Relaxed structures: Pnma PdGe(101) on Fm-3m Cu(110)

2 cells of PdGe(101) on 7 of Cu(110), with [010] along [001]; the film is strained by +3.4% and +1.5% in the plane and −1.4% along its normal. The learned potential PET-MAD placed the film on the substrate, for up to three pairs of terminations. DFT then relaxed up to 6 Å on each side of the interface, with the rest of the substrate held and the rest of the film rigid, and the same atoms of each slab alone.

The interface (70 Cu, 24 Ge and 24 Pd atoms), relaxed in r2SCAN+rVV10:
118
Lattice="0 3.5694 0 -17.6675 0 0 0 0 38.4" pbc="T T F"
Cu -16.402 1.783 7.288
Cu -13.878 1.783 7.288
Cu -11.354 1.783 7.288
Cu -8.83 1.783 7.288
Cu -6.306 1.783 7.288
Cu -3.782 1.783 7.288
Cu -1.258 1.783 7.288
Cu -17.663 3.568 8.423
Cu -15.14 3.568 8.423
Cu -12.616 3.568 8.423
Cu -10.092 3.568 8.423
Cu -7.568 3.568 8.423
Cu -5.044 3.568 8.423
Cu -2.52 3.568 8.423
Cu -16.401 1.785 9.72
Cu -13.877 1.785 9.72
Cu -11.353 1.785 9.72
Cu -8.829 1.785 9.72
Cu -6.305 1.785 9.72
Cu -3.781 1.785 9.72
Cu -1.257 1.785 9.72
Cu -15.142 0 10.955
Cu -12.618 0 10.955
Cu -10.094 0 10.955
Cu -7.57 0 10.955
Cu -5.046 0 10.955
Cu -2.523 0 10.955
Cu 0.001 0 10.955
Cu -16.406 1.785 12.193
Cu -13.882 1.785 12.193
Cu -11.358 1.785 12.193
Cu -8.834 1.785 12.193
Cu -6.31 1.785 12.193
Cu -3.786 1.785 12.193
Cu -1.262 1.785 12.193
Cu -12.616 0 13.42
Cu -5.059 0 13.436
Cu -2.517 0 13.432
Cu -17.664 0 13.473
Cu -15.154 0 13.452
Cu -10.084 0 13.475
Cu -7.582 0 13.479
Cu -13.894 1.784 14.664
Cu -11.344 1.784 14.692
Cu -6.335 1.784 14.722
Cu -3.785 1.784 14.66
Cu -1.245 1.784 14.709
Cu -16.415 1.784 14.752
Cu -8.829 1.784 14.769
Cu -12.617 3.569 15.866
Cu -5.057 3.569 15.893
Cu -2.504 3.569 15.903
Cu -17.659 3.569 16.029
Cu -15.172 3.569 15.964
Cu -10.088 3.569 16.008
Cu -7.578 3.568 16.044
Cu -13.953 1.784 17.126
Cu -3.745 1.784 17.122
Cu -11.36 1.784 17.207
Cu -1.212 1.784 17.241
Cu -16.432 1.784 17.329
Cu -6.32 1.784 17.275
Cu -8.834 1.784 17.369
Cu -12.724 3.568 18.246
Cu -4.933 3.568 18.294
Cu -2.442 3.569 18.327
Cu -15.222 3.568 18.548
Cu -10.164 3.568 18.523
Cu -7.533 3.568 18.585
Cu -0.005 3.568 18.659
Ge -13.791 1.783 19.651
Ge -5.293 1.783 19.768
Ge -1.494 1.783 19.977
Ge -10.223 1.783 20.208
Pd -16.443 1.783 20.29
Pd -7.739 1.783 20.509
Pd -11.986 3.567 20.63
Pd -3.483 3.567 20.588
Pd -0.784 3.567 21.895
Pd -14.015 1.783 22.11
Ge -15.905 3.568 22.056
Pd -9.552 3.567 22.091
Pd -5.198 1.783 22.213
Ge -7.042 3.567 22.215
Ge -12.199 3.567 23.003
Ge -3.297 3.567 22.971
Ge -1.089 1.782 23.73
Ge -9.962 1.782 23.804
Ge -15.13 1.782 24.424
Ge -6.281 1.782 24.491
Pd -16.971 3.567 24.586
Pd -8.147 3.567 24.643
Pd -12.582 1.782 24.7
Pd -3.704 1.782 24.694
Pd -14.403 3.564 26.224
Pd -5.569 3.564 26.224
Pd -9.989 1.782 26.264
Pd -1.155 1.782 26.264
Ge -11.839 3.567 26.404
Ge -3.005 3.567 26.404
Ge -16.984 3.569 27.083
Ge -8.15 3.569 27.083
Ge -14.761 1.782 27.993
Ge -5.928 1.782 27.993
Pd -12.974 0.001 28.726
Pd -4.14 0.001 28.726
Ge -11.05 1.785 28.691
Ge -2.216 1.785 28.691
Pd -17.298 1.785 28.832
Pd -8.464 1.785 28.832
Pd -10.367 3.568 30.236
Pd -1.534 3.568 30.236
Pd -14.707 1.781 30.401
Pd -5.873 1.781 30.401
Ge -16.592 3.566 30.609
Ge -7.758 3.566 30.609
Ge -12.839 3.557 31.174
Ge -4.005 3.557 31.174

The strained slab of Pnma PdGe(101) alone (24 Ge and 24 Pd atoms), relaxed in r2SCAN+rVV10:
48
Lattice="0 3.5694 0 -17.6675 0 0 0 0 25.6" pbc="T T F"
Ge -14.587 0.002 7.335
Ge -5.749 3.54 7.334
Ge -10.287 1.781 7.597
Ge -1.45 1.772 7.594
Pd -12.08 0 7.87
Pd -3.243 3.552 7.868
Pd -16.534 1.785 7.966
Pd -7.698 1.765 7.966
Pd -13.994 1.787 9.387
Pd -5.157 1.768 9.386
Pd -9.588 3.563 9.384
Pd -0.754 3.563 9.385
Ge -15.908 0.003 9.668
Ge -7.074 3.55 9.666
Ge -12.173 3.566 10.246
Ge -3.337 3.554 10.244
Ge -9.982 1.779 11.145
Ge -1.148 1.779 11.146
Ge -15.092 1.778 11.815
Ge -6.258 1.774 11.814
Pd -12.549 1.78 11.996
Pd -3.715 1.773 11.996
Pd -16.993 3.563 12.007
Pd -8.158 3.56 12.006
Pd -10.002 1.778 13.623
Pd -1.168 1.778 13.623
Pd -14.416 3.561 13.582
Pd -5.582 3.561 13.582
Ge -11.853 3.563 13.762
Ge -3.019 3.563 13.762
Ge -16.997 3.565 14.441
Ge -8.163 3.565 14.441
Ge -14.775 1.778 15.351
Ge -5.941 1.778 15.351
Ge -11.064 1.781 16.049
Ge -2.23 1.781 16.049
Pd -12.987 3.567 16.084
Pd -4.154 3.567 16.084
Pd -17.311 1.781 16.191
Pd -8.477 1.781 16.191
Pd -10.381 3.564 17.595
Pd -1.547 3.564 17.595
Pd -14.72 1.777 17.759
Pd -5.887 1.777 17.759
Ge -16.605 3.562 17.967
Ge -7.772 3.562 17.967
Ge -12.852 3.553 18.532
Ge -4.019 3.553 18.532

The interface (70 Cu, 24 Ge and 24 Pd atoms), relaxed in r2SCAN+rVV10:
118
Lattice="0 3.5694 0 -17.6675 0 0 0 0 38.4" pbc="T T F"
Cu -16.402 1.783 7.392
Cu -13.878 1.783 7.392
Cu -11.354 1.783 7.392
Cu -8.83 1.783 7.392
Cu -6.306 1.783 7.392
Cu -3.782 1.783 7.392
Cu -1.258 1.783 7.392
Cu -17.663 3.568 8.527
Cu -15.14 3.568 8.527
Cu -12.616 3.568 8.527
Cu -10.092 3.568 8.527
Cu -7.568 3.568 8.527
Cu -5.044 3.568 8.527
Cu -2.52 3.568 8.527
Cu -16.401 1.785 9.825
Cu -13.877 1.785 9.825
Cu -11.353 1.785 9.825
Cu -8.829 1.785 9.825
Cu -6.305 1.785 9.825
Cu -3.781 1.785 9.825
Cu -1.257 1.785 9.825
Cu -15.142 0 11.06
Cu -12.618 0 11.06
Cu -10.094 0 11.06
Cu -7.57 0 11.06
Cu -5.046 0 11.06
Cu -2.523 0 11.06
Cu 0.001 0 11.06
Cu -16.406 1.785 12.298
Cu -13.882 1.785 12.298
Cu -11.358 1.785 12.298
Cu -8.834 1.785 12.298
Cu -6.31 1.785 12.298
Cu -3.786 1.785 12.298
Cu -1.262 1.785 12.298
Cu -10.089 0 13.52
Cu -0.002 0 13.538
Cu -15.142 0 13.559
Cu -12.623 0 13.561
Cu -7.568 0 13.587
Cu -5.057 0 13.566
Cu -2.534 0 13.557
Cu -16.393 1.785 14.793
Cu -13.879 1.785 14.838
Cu -11.368 1.785 14.778
Cu -8.819 1.785 14.819
Cu -3.806 1.785 14.814
Cu -1.271 1.785 14.793
Cu -6.323 1.785 14.864
Cu -10.099 0 15.949
Cu -17.661 0 16.001
Cu -15.129 0 16.079
Cu -12.634 0 16.088
Cu -5.068 0 16.081
Cu -2.54 0 16.055
Cu -7.569 0 16.162
Cu -16.368 1.785 17.299
Cu -11.42 1.785 17.274
Cu -3.797 1.785 17.339
Cu -1.266 1.785 17.287
Cu -13.886 1.785 17.41
Cu -8.794 1.785 17.364
Cu -6.322 1.785 17.457
Cu -10.146 0 18.256
Cu -17.619 0.001 18.389
Cu -5.004 0 18.541
Cu -2.532 0.001 18.525
Cu -15.174 0 18.598
Cu -12.627 0 18.695
Cu -7.582 0 18.828
Ge -16.839 1.786 20.133
Pd -14.206 1.785 20.219
Ge -3.015 1.786 20.206
Ge -11.692 1.786 20.276
Pd -5.605 1.785 20.255
Pd -9.827 0.002 20.593
Pd -1.045 0.002 20.594
Ge -8.066 1.786 20.813
Ge -14.779 0.001 21.88
Ge -5.888 0.001 21.953
Ge -11.062 0 22.71
Ge -2.199 0 22.704
Pd -12.897 1.786 22.777
Pd -4.061 1.786 22.763
Pd -17.202 0.001 22.896
Pd -8.394 0.001 22.916
Pd -14.745 0.002 24.401
Pd -5.903 0.002 24.431
Pd -10.336 1.784 24.392
Pd -1.513 1.784 24.387
Ge -16.621 1.786 24.54
Ge -7.774 1.786 24.588
Ge -12.944 1.789 25.224
Ge -4.111 1.789 25.224
Ge -10.711 3.567 26.129
Ge -1.877 3.567 26.129
Ge -15.861 0.003 26.82
Ge -7.028 0.003 26.82
Pd -8.908 1.787 26.925
Pd -0.074 1.787 26.925
Pd -13.311 0.006 26.979
Pd -4.477 0.006 26.979
Pd -15.19 1.79 28.533
Pd -6.357 1.79 28.533
Pd -10.784 3.568 28.549
Pd -1.951 3.568 28.549
Ge -12.573 1.786 28.754
Ge -3.74 1.786 28.754
Ge -8.841 1.791 29.397
Ge -0.007 1.791 29.397
Ge -15.523 0.003 30.493
Ge -6.689 0.003 30.493
Pd -13.624 1.789 30.932
Pd -4.79 1.789 30.932
Pd -9.253 0.006 30.954
Pd -0.419 0.006 30.954
Ge -11.802 0.005 31.052
Ge -2.968 0.005 31.052

The strained slab of Pnma PdGe(101) alone (24 Ge and 24 Pd atoms), relaxed in r2SCAN+rVV10:
48
Lattice="0 3.5694 0 -17.6675 0 0 0 0 24" pbc="T T F"
Pd -9.999 0.001 6.701
Pd -1.165 0.001 6.701
Pd -14.351 1.785 6.711
Ge -11.807 1.786 6.688
Pd -5.517 1.785 6.711
Ge -2.973 1.786 6.688
Ge -16.931 1.785 7.182
Ge -8.097 1.785 7.182
Ge -14.805 0 8.258
Ge -5.971 0 8.258
Ge -11.045 3.569 8.921
Ge -2.212 3.569 8.921
Pd -17.303 0 9.132
Pd -8.47 0 9.132
Pd -12.852 1.784 9.137
Pd -4.018 1.784 9.137
Pd -14.716 0.001 10.736
Pd -5.882 0.001 10.736
Pd -10.319 1.782 10.699
Pd -1.485 1.782 10.699
Ge -16.599 1.785 10.869
Ge -7.765 1.785 10.869
Ge -12.912 1.787 11.547
Ge -4.078 1.787 11.547
Ge -10.678 3.566 12.453
Ge -1.844 3.566 12.453
Ge -15.829 0.001 13.144
Ge -6.995 0.001 13.144
Pd -8.875 1.786 13.249
Pd -0.042 1.786 13.249
Pd -13.278 0.005 13.302
Pd -4.445 0.005 13.302
Pd -15.158 1.789 14.856
Pd -6.324 1.789 14.856
Pd -10.752 3.567 14.873
Pd -1.918 3.567 14.873
Ge -12.54 1.784 15.078
Ge -3.707 1.784 15.078
Ge -17.642 1.789 15.72
Ge -8.808 1.789 15.72
Ge -15.49 0.002 16.817
Ge -6.656 0.002 16.817
Pd -9.22 0.005 17.278
Pd -0.386 0.005 17.278
Pd -13.591 1.788 17.256
Pd -4.758 1.788 17.256
Ge -11.769 0.004 17.376
Ge -2.935 0.004 17.376
